Relaxed structures: CdS/Hg0.5Zn0.5Se on InP(001)

Each layer is strained to the substrate's lattice, and an alloy is one quasirandom cell.

A superlattice of the two layers (Cd24Hg12S24Se24Zn12), relaxed in r2SCAN:
96
Lattice="8.3226 0 0 0 8.3226 0 0 0 35.23" pbc="T T T"
Cd 8.296 4.189 0.717
Cd 4.178 8.283 0.727
Cd 8.297 8.287 0.71
Cd 4.175 4.183 0.784
S 2.059 4.184 2.181
S 6.254 4.168 2.231
S 2.072 8.293 2.16
S 6.244 8.31 2.211
Cd 2.074 2.07 3.605
Cd 6.243 2.071 3.665
Cd 2.075 6.245 3.67
Cd 6.243 6.246 3.689
S 0.014 2.079 5.102
S 4.143 2.08 5.096
S 0.004 6.24 5.133
S 4.153 6.24 5.126
Cd 0.002 0.009 6.572
Cd 4.158 0.009 6.571
Cd 0.003 4.15 6.576
Cd 4.158 4.15 6.574
S 2.079 0 8.029
S 6.243 0.001 8.025
S 2.08 4.16 8.039
S 6.242 4.159 8.034
Cd 2.073 2.075 9.489
Cd 6.251 2.076 9.491
Cd 2.074 6.246 9.489
Cd 6.25 6.246 9.492
S 4.16 2.063 10.933
S 4.16 6.262 10.941
S 0.002 2.076 10.958
S 0.004 6.249 10.965
Cd 0.013 0.005 12.432
Cd 4.152 0.006 12.423
Cd 0.013 4.159 12.417
Cd 4.152 4.158 12.356
S 6.22 4.157 13.821
S 2.086 0.022 13.91
S 6.24 0.009 13.876
S 2.107 4.145 13.855
Cd 6.219 2.104 15.308
Cd 2.112 6.226 15.31
Cd 6.215 6.225 15.288
Cd 2.116 2.105 15.382
S 8.316 6.122 16.704
S 8.3 2.208 16.758
S 4.173 6.247 16.805
S 4.199 2.081 16.861
Zn 4.186 4.183 18.012
Zn 8.297 4.185 17.996
Zn 4.186 8.303 18.008
Hg 8.285 8.306 18.102
Se 2.082 4.179 19.289
Se 6.241 4.287 19.394
Se 2.227 0.008 19.454
Se 6.08 8.221 19.562
Zn 6.21 6.198 20.943
Hg 2.155 2.166 20.992
Hg 6.212 2.162 20.966
Hg 2.145 6.193 21.025
Se 8.19 6.223 22.376
Se 0.013 2.07 22.543
Se 4.327 6.086 22.53
Se 4.182 2.199 22.697
Zn 4.201 4.193 24.095
Hg 8.248 4.195 24.121
Hg 4.209 8.248 24.062
Hg 8.25 8.249 24.087
Se 2.204 4.313 25.496
Se 2.077 8.198 25.646
Se 6.091 4.164 25.66
Se 6.231 0 25.803
Hg 2.152 2.14 27.032
Zn 2.131 6.209 27.045
Zn 6.205 2.122 27.059
Zn 6.2 6.206 27.054
Se 0.003 6.08 28.295
Se 8.207 2.216 28.439
Se 4.164 6.234 28.456
Se 4.303 2.081 28.6
Hg 8.262 8.26 29.802
Zn 4.196 4.2 29.865
Zn 8.284 4.198 29.86
Zn 4.195 8.274 29.864
Se 2.074 4.179 31.119
Se 2.181 8.32 31.218
Se 6.244 4.314 31.263
Se 6.121 8.186 31.373
Hg 2.107 2.127 32.787
Hg 6.229 2.127 32.758
Hg 2.093 6.219 32.836
Zn 6.214 6.216 32.828
Se 4.281 6.208 34.329
Se 8.191 6.234 34.28
Se 0.002 2.08 34.39
Se 4.168 2.096 34.438
